Crystal record: SrCdZn (P4/nmm)

This crystal was modelled from SrMgZn (P4/nmm; itself a constructed crystal) by replacing Mg by Cd.

r2SCAN: meta-GGA DFT (our DFT code), gave the structure
HSE06: hybrid DFT (our DFT code), relaxed for itself
PBEsol: plane-wave DFT (our DFT code), relaxed for itself
PET-OMat-S: machine-learned potential, relaxed for itself

Computing times, on virtual CPUs of a shared Intel Xeon server
Method | k-points | One run
r2SCAN (our DFT code) | 8×8×4 | 84 s on 1 CPU
r2SCAN (GPAW) | 8×8×4 | not given
PBEsol (our DFT code) | 8×8×4 | 55 s on 1 CPU
MS1 (VASP) | 8×8×4 | not given
r2SCAN+D4 (VASP) | 8×8×4 | not given
HSE06 (our DFT code) | 7×7×3 | 74 s on 4 CPUs
PET-OMat-S | n/a | under 1 s on 1 CPU
One run is the wall time to compute the 6-atom cell from scratch, at fixed geometry with those k-points, plus any analysis of its bands, orbitals and charges, which differs between methods.

HSE06 tends to make a metal's bands too wide and its moments too large, so a GGA is often nearer to measurement. The density of states is a broadened average over interpolated bands, and can be 20% or more from the value at the Fermi level itself.

Tetragonal, P4/nmm (No. 129, origin choice 1), with a = 4.602 Å, c = 7.729 Å
Cd 2a (0, 0, 0)
Zn 2c (0, 1/2, 0.214)
Sr 2c (1/2, 0, 0.334)

Formation energy (eV/atom): r2SCAN gives −0.246, HSE06 gives −0.223, PBEsol gives −0.219, PET-OMat-S gives −0.253
Volume per atom (Å³): r2SCAN gives 27.28, HSE06 gives 28.30, PBEsol gives 26.26, PET-OMat-S gives 27.95
Bulk modulus (GPa): HSE06 gives 31, PBEsol gives 36, PET-OMat-S gives 31
Density of states at E_F (states/eV per atom): r2SCAN gives 0.63, HSE06 gives 0.50, PBEsol gives 0.66
Shear modulus (GPa): HSE06 gives 16, PBEsol gives 17, PET-OMat-S gives 13
Debye temperature from elasticity (K): HSE06 gives 192, PBEsol gives 197, PET-OMat-S gives 175
Highest phonon at Γ (cm⁻¹): r2SCAN gives 135, HSE06 gives 130, PBEsol gives 139, PET-OMat-S gives 131

It has no band gap in r2SCAN. It has none in HSE06 either.

At 0 K, r2SCAN finds no imaginary vibration at the zone centre.